Relaxed crystal structures

CdZnGe2O6 (R3), relaxed in r2SCAN:
{"group": "R3", "cell": {"a": 5.051, "c": 14.405}, "sites": [["Zn", "3a", 0, 0, 0.368], ["Cd", "3a", 0, 0, 0.6293], ["Ge", "3a", 0, 0, 0.1562], ["Ge", "3a", 0, 0, 0.8397], ["O", "9b", 0.3205, 0.0575, 0.2385], ["O", "9b", 0.6777, 0.9772, 0.758]]}

ZnGa2GeO6 (R3), relaxed in r2SCAN:
{"group": "R3", "cell": {"a": 4.989, "c": 13.443}, "sites": [["Zn", "3a", 0, 0, 0.364], ["Ga", "3a", 0, 0, 0.6373], ["Ge", "3a", 0, 0, 0.1464], ["Ga", "3a", 0, 0, 0.8473], ["O", "9b", 0.3004, -0.0074, 0.2381], ["O", "9b", 0.681, 0.9647, 0.7448]]}

Zn2SnGeO6 (R3), relaxed in r2SCAN:
{"group": "R3", "cell": {"a": 5.147, "c": 13.876}, "sites": [["Zn", "3a", 0, 0, 0.366], ["Zn", "3a", 0, 0, 0.6324], ["Ge", "3a", 0, 0, 0.1535], ["Sn", "3a", 0, 0, 0.8486], ["O", "9b", 0.2909, 0.001, 0.2448], ["O", "9b", 0.6664, 0.966, 0.7538]]}

Zn2GaSbO6 (R3), relaxed in r2SCAN:
{"group": "R3", "cell": {"a": 5.143, "c": 13.965}, "sites": [["Zn", "3a", 0, 0, 0.365], ["Zn", "3a", 0, 0, 0.6335], ["Ga", "3a", 0, 0, 0.1519], ["Sb", "3a", 0, 0, 0.8468], ["O", "9b", 0.3127, 0.018, 0.248], ["O", "9b", 0.6873, 0.9836, 0.7562]]}
